Relaxed surfaces of Sc2WC2 (C2/c)

Miller indices refer to the conventional cell with roughly a = 5.5 Å, b = 9.8 Å, c = 5.5 Å, beta = 107.0°. A slab's termination, or an adsorbate's site, needn't be the most stable one. Unless it was free, the lattice is the bulk crystal's, which may come from another functional.

A (131) slab (20 C, 20 Sc and 10 W atoms), relaxed in r2SCAN:
50
Lattice="7.2519 0 0 2.6884 8.3803 0 0 0 24.5709" pbc="T T F"
C 6.026 3.681 7.55
C 3.196 2.339 7.581
Sc 3.89 4.55 7.646
Sc 6.708 5.953 7.634
Sc 9.568 7.55 7.649
W 5.125 1.894 7.744
C 4.566 6.778 7.716
C 7.408 8.174 7.695
Sc 0.982 3.026 7.767
W 2.774 0.287 8
W 4.331 6.693 9.742
Sc 5.977 3.905 9.894
C 2.379 7.245 9.919
C 2.559 0.258 9.98
Sc 0.366 1.034 10.019
Sc 3.238 2.443 9.965
C 8.219 3.237 10.008
C 3.833 4.651 9.984
Sc 7.484 8.009 10.081
W 1.887 5.166 10.157
W 8.032 3.22 12.01
Sc 2.478 0.372 12.228
C 6.083 3.722 12.218
C 1.675 5.16 12.192
Sc 3.913 4.515 12.343
Sc 6.719 5.949 12.307
Sc 2.36 7.319 12.264
C 7.56 1.165 12.353
C 7.404 8.108 12.379
W 5.61 1.667 12.56
W 7.192 8.101 14.414
Sc 8.848 5.258 14.49
C 2.557 0.236 14.586
C 5.424 1.65 14.563
Sc 3.153 2.444 14.606
Sc 6.025 3.853 14.552
C 3.832 4.629 14.591
Sc 0.414 0.982 14.677
C 6.7 6.023 14.652
W 4.748 6.575 14.829
W 3.616 4.6 16.571
Sc 5.409 1.862 16.804
W 1.266 2.993 16.827
Sc 2.5 0.337 16.925
C 1.671 5.093 16.876
Sc 6.763 5.717 16.922
C 4.514 6.489 16.855
Sc 2.371 7.314 16.937
C 7.616 1.207 17.021
C 3.195 2.549 16.99

A (10-1) slab (20 C, 20 Sc and 10 W atoms), relaxed in r2SCAN:
50
Lattice="6.5262 0 0 0 9.7417 0 0 0 23.8738" pbc="T T F"
C 2.339 5.602 7.42
C 5.603 9.011 7.42
Sc 0.806 0.816 7.54
Sc 4.069 4.054 7.54
C 5.793 5.614 7.543
Sc 4.102 7.212 7.52
Sc 0.839 7.4 7.52
C 2.53 8.999 7.543
W 4.088 0.464 7.704
W 0.825 4.407 7.704
C 4.018 0.741 9.67
C 0.755 4.129 9.67
C 0.849 0.801 9.789
Sc 5.714 2.332 9.79
Sc 2.451 2.539 9.79
C 4.112 4.07 9.789
W 5.644 5.394 9.758
Sc 2.489 5.726 9.753
Sc 5.752 8.887 9.753
W 2.381 9.219 9.758
W 0.806 0.498 11.937
Sc 4.069 0.772 11.937
Sc 0.806 4.099 11.937
W 4.069 4.373 11.937
C 5.637 5.678 11.855
Sc 0.806 7.204 11.937
Sc 4.069 7.409 11.937
C 2.373 8.934 11.855
C 2.501 5.678 12.018
C 5.764 8.934 12.018
C 0.762 0.801 14.085
Sc 2.423 2.332 14.083
Sc 5.686 2.539 14.083
C 4.026 4.07 14.085
W 2.493 5.394 14.116
Sc 5.649 5.726 14.121
Sc 2.386 8.887 14.121
W 5.756 9.219 14.116
C 4.119 0.741 14.204
C 0.856 4.129 14.204
W 4.05 0.464 16.17
W 0.787 4.407 16.17
Sc 0.806 0.816 16.334
Sc 4.069 4.054 16.334
C 2.345 5.614 16.33
C 5.608 8.999 16.33
Sc 4.036 7.212 16.354
Sc 0.772 7.4 16.354
C 5.798 5.602 16.453
C 2.535 9.011 16.453

A (010) slab (24 C, 24 Sc and 12 W atoms), relaxed in r2SCAN with the first 24 atoms held:
60
Lattice="5.4864 0 0 -2.3089 10.4691 0 0 0 29.5126" pbc="T T F"
Sc -0.577 2.617 12.321
Sc 1.012 7.852 12.321
Sc 1.372 0 12.542
Sc 2.96 5.235 12.542
Sc 4.115 0 14.044
Sc 0.217 5.235 14.044
C 0.425 1.416 14.068
C 3.907 3.819 14.068
C 2.014 6.65 14.068
C 0.009 9.053 14.068
W 2.166 2.617 14.383
W -1.732 7.852 14.383
W -0.577 2.617 15.352
W 1.012 7.852 15.352
Sc 1.372 0 15.69
C 3.168 1.416 15.666
C 1.164 3.819 15.666
Sc 2.96 5.235 15.69
C -0.729 6.65 15.666
C 2.752 9.053 15.666
Sc 4.115 0 17.192
Sc 0.217 5.235 17.192
Sc 2.166 2.617 17.413
Sc -1.732 7.852 17.413
Sc 4.118 0.002 7.57
Sc 2.052 2.544 7.757
Sc -1.619 7.922 7.756
C 3.11 1.207 9.126
C 2.811 9.261 9.123
Sc -0.571 2.619 9.218
C 1.268 4.012 9.171
C -0.833 6.456 9.169
Sc 1.006 7.849 9.217
W 1.372 0 9.496
W 2.959 5.235 9.548
W 0.216 5.235 10.39
W 1.807 10.467 10.499
C 0.37 1.21 10.816
Sc 2.193 2.571 10.829
C 3.981 4.052 10.792
C 1.939 6.418 10.792
Sc 3.727 7.899 10.826
C 0.065 9.258 10.817
C -0.816 6.444 18.901
Sc 1.013 7.852 18.854
C 2.841 9.26 18.9
C 3.115 1.213 19.017
C 1.219 4.022 19.018
Sc -0.577 2.617 19.08
W 2.876 5.276 19.326
W -0.85 10.427 19.325
W 0.13 5.321 20.178
W 1.895 10.383 20.177
C 0.356 1.13 20.488
C 3.977 4.104 20.488
Sc 2.166 2.618 20.552
C 1.892 6.489 20.585
Sc -1.731 7.852 20.55
C 0.133 9.215 20.584
Sc 1.012 7.852 21.98

A (11-1) slab (12 C, 12 Sc and 6 W atoms), relaxed in r2SCAN:
30
Lattice="5.5863 0 0 1.8982 6.2441 0 0 0 25.6032" pbc="T T F"
Sc 4.807 1.098 7.501
W 5.952 4.135 7.811
C 1.038 2.319 7.977
C 1.871 5.33 8.137
Sc 1.838 0.268 8.784
Sc 2.986 3.363 8.803
C 4.874 4.55 9.418
C 3.813 1.36 9.478
W 6.426 5.787 10.051
Sc 5.74 2.478 10.184
Sc 3.906 4.799 11.467
W 3.243 1.591 11.583
C 5.831 5.98 12.065
C 4.778 2.758 12.218
Sc 0.291 0.773 12.84
Sc 6.643 3.968 12.763
C 2.156 1.984 13.385
C 3.001 5.005 13.539
W 3.691 3.15 14.02
Sc 4.926 6.187 14.136
Sc 1.194 2.264 15.419
W 2.406 5.198 15.552
C 3.121 3.381 16.125
C 2.059 0.192 16.185
Sc 3.947 1.379 16.8
Sc 5.095 4.474 16.82
C 6.961 5.656 17.467
C 5.896 2.422 17.626
W 0.981 0.606 17.792
Sc 2.127 3.643 18.102
